Relaxed structures: Fm-3m K2S(111) on Fd-3m Ge(111)

4 cells of K2S(111) on 7 of Ge(111), with [01-1] along [2-31]; the film is strained by +1.6% and +1.6% in the plane and −1.3% along its normal. The learned potential PET-MAD placed the film on the substrate, for up to three pairs of terminations. DFT then relaxed up to 6 Å on each side of the interface, with the rest of the substrate held and the rest of the film rigid, and the same atoms of each slab alone.

The interface (98 Ge, 7 H, 40 K and 20 S atoms), relaxed in r2SCAN+rVV10:
165
Lattice="-2.0004 10.3944 0 -8.0016 -6.9296 0 0 0 57.6" pbc="T T F"
H -7.991 -2.309 6.973
H -3.99 -2.309 6.973
H -5.991 1.156 6.973
H -1.99 1.156 6.973
H -7.991 4.621 6.973
H -3.99 4.621 6.973
H -1.99 8.085 6.973
Ge -7.993 -2.308 8.514
Ge -3.992 -2.308 8.514
Ge -5.992 1.157 8.514
Ge -1.992 1.157 8.514
Ge -7.993 4.622 8.514
Ge -3.992 4.622 8.514
Ge -1.992 8.086 8.514
Ge -7.994 -4.618 9.293
Ge -5.993 -1.153 9.293
Ge -1.992 -1.153 9.293
Ge -7.994 2.312 9.293
Ge -3.993 2.312 9.293
Ge -5.993 5.776 9.293
Ge -1.992 5.776 9.293
Ge -7.994 -4.619 11.738
Ge -5.994 -1.154 11.738
Ge -1.993 -1.154 11.738
Ge -7.994 2.31 11.738
Ge -3.993 2.31 11.738
Ge -5.994 5.775 11.738
Ge -1.993 5.775 11.738
Ge -5.994 -3.464 12.561
Ge -7.995 0 12.561
Ge -3.994 0 12.561
Ge -9.995 3.465 12.561
Ge -5.994 3.465 12.561
Ge -1.994 3.465 12.561
Ge -3.994 6.93 12.561
Ge -6.001 -3.465 15.01
Ge -8.002 0 15.01
Ge -4.001 0 15.01
Ge 0 0 15.01
Ge -6.001 3.465 15.01
Ge -2 3.465 15.01
Ge -4.001 6.93 15.01
Ge -8.002 -2.31 15.826
Ge -4.001 -2.31 15.826
Ge -6.001 1.155 15.826
Ge -2 1.155 15.826
Ge -8.002 4.62 15.826
Ge -4.001 4.62 15.826
Ge -2 8.084 15.826
Ge -8.002 -2.31 18.276
Ge -4.001 -2.31 18.276
Ge -6.001 1.155 18.276
Ge -2 1.155 18.276
Ge -8.002 4.62 18.276
Ge -4.001 4.62 18.276
Ge -2 8.084 18.276
Ge -8.002 -4.62 19.093
Ge -6.001 -1.155 19.093
Ge -2 -1.155 19.093
Ge -8.002 2.31 19.093
Ge -4.001 2.31 19.093
Ge -6.001 5.775 19.093
Ge -2 5.775 19.093
Ge -8.002 -4.62 21.543
Ge -6.001 -1.155 21.543
Ge -2 -1.155 21.543
Ge -8.002 2.31 21.543
Ge -4.001 2.31 21.543
Ge -6.001 5.775 21.543
Ge -2 5.775 21.543
Ge -6.001 -3.465 22.36
Ge -8.002 0 22.36
Ge -4.001 0 22.36
Ge 0 0 22.36
Ge -6.001 3.465 22.36
Ge -2 3.465 22.36
Ge -4.001 6.93 22.36
Ge -6.029 -3.472 24.815
Ge -7.99 -0.006 24.82
Ge -4.006 0.04 24.819
Ge -0.016 0.007 24.817
Ge -5.995 3.487 24.82
Ge -1.998 3.475 24.816
Ge -3.972 6.928 24.817
Ge -4.001 -2.302 25.524
Ge -6.013 1.174 25.649
Ge -8.005 4.613 25.633
Ge -1.975 8.097 25.636
Ge -7.998 -2.303 25.667
Ge -1.999 1.161 25.664
Ge -4 4.63 25.664
Ge -4.003 -2.286 28.033
Ge -5.94 1.273 28.137
Ge -8.111 4.663 28.117
Ge -1.947 8.014 28.121
Ge -8.162 -2.372 28.151
Ge -2.001 1.368 28.157
Ge -3.823 4.554 28.157
Ge -1.954 -1.033 28.312
Ge -5.921 5.701 28.338
Ge -6.105 -1.149 28.392
Ge -8.001 2.352 29.032
Ge -7.99 -4.599 29.259
Ge -4.01 2.324 29.26
Ge -1.991 5.829 29.261
S -8.032 2.415 31.317
K -7.136 5.724 31.432
K -5.754 0.037 31.491
K -3.314 8.672 31.465
K -2.04 3.577 31.672
S -4.194 5.937 32.831
S -7.034 -2.61 32.875
S -2.982 0.665 32.891
K -9.147 -0.457 33.473
K -4.994 3.041 33.497
K -8.082 -5.502 33.582
K -4.069 -2.134 33.839
K -7.082 -2.669 35.934
K -3.073 0.766 35.942
K -4.089 5.958 35.903
K -8.079 2.498 36.114
S -8.081 -5.58 36.904
S -4.081 -2.115 36.904
S -9.082 -0.383 36.904
S -5.081 3.082 36.904
K -6.08 0.195 37.936
K -2.079 3.66 37.936
K -7.08 5.392 37.936
K -3.079 8.857 37.936
K -8.081 -5.578 40.073
K -4.08 -2.114 40.073
K -9.081 -0.381 40.073
K -5.08 3.084 40.073
S -6.081 0.194 41.103
S -2.08 3.659 41.103
S -7.081 5.392 41.103
S -3.08 8.856 41.103
K -7.08 -2.692 42.134
K -3.079 0.772 42.134
K -8.081 2.505 42.134
K -4.08 5.97 42.134
K -6.081 0.196 44.271
K -2.08 3.661 44.271
K -7.081 5.394 44.271
K -3.08 8.858 44.271
S -7.081 -2.693 45.301
S -3.08 0.772 45.301
S -8.081 2.504 45.301
S -4.081 5.969 45.301
K -8.082 -5.586 46.309
K -4.081 -2.121 46.309
K -9.082 -0.389 46.309
K -5.081 3.076 46.309
K -7.085 -2.678 48.441
K -3.084 0.787 48.441
K -8.085 2.519 48.441
K -4.084 5.984 48.441
S -8.083 -5.575 49.488
S -4.082 -2.11 49.488
S -9.083 -0.378 49.488
S -5.082 3.087 49.488
K -6.083 0.197 50.496
K -2.083 3.662 50.496
K -7.083 5.394 50.496
K -3.083 8.859 50.496

The strained slab of Fm-3m K2S(111) alone (40 K and 20 S atoms), relaxed in r2SCAN+rVV10:
60
Lattice="-2.0004 10.3944 0 -8.0016 -6.9296 0 0 0 32" pbc="T T F"
K -6.128 0.23 6.607
K -2.134 3.693 6.604
K -7.127 5.436 6.6
K -3.125 8.896 6.604
S -7.129 -2.654 7.625
S -3.124 0.808 7.626
S -8.125 2.54 7.616
S -4.126 6.004 7.625
K -8.118 -5.538 8.672
K -4.122 -2.08 8.674
K -9.133 -0.342 8.668
K -5.126 3.12 8.667
K -7.115 -2.652 10.803
K -3.112 0.813 10.802
K -8.115 2.543 10.795
K -4.114 6.012 10.806
S -8.114 -5.541 11.808
S -4.113 -2.076 11.808
S -9.114 -0.344 11.808
S -5.113 3.121 11.808
K -6.113 0.234 12.839
K -2.112 3.699 12.839
K -7.113 5.432 12.839
K -3.112 8.896 12.839
K -8.114 -5.539 14.977
K -4.113 -2.074 14.977
K -9.114 -0.342 14.977
K -5.113 3.123 14.977
S -6.114 0.234 16.006
S -2.113 3.699 16.006
S -7.114 5.431 16.006
S -3.113 8.896 16.006
K -7.113 -2.653 17.038
K -3.112 0.812 17.038
K -8.113 2.544 17.038
K -4.112 6.009 17.038
K -6.113 0.236 19.175
K -2.112 3.701 19.175
K -7.113 5.433 19.175
K -3.113 8.898 19.175
S -7.114 -2.653 20.205
S -3.113 0.811 20.205
S -8.114 2.544 20.205
S -4.113 6.009 20.205
K -8.114 -5.547 21.212
K -4.114 -2.082 21.212
K -9.114 -0.35 21.212
K -5.114 3.115 21.212
K -7.117 -2.639 23.345
K -3.116 0.826 23.345
K -8.117 2.558 23.345
K -4.117 6.023 23.345
S -8.116 -5.536 24.391
S -4.115 -2.071 24.391
S -9.116 -0.338 24.391
S -5.115 3.126 24.391
K -6.116 0.237 25.4
K -2.115 3.701 25.4
K -7.116 5.434 25.4
K -3.115 8.899 25.4
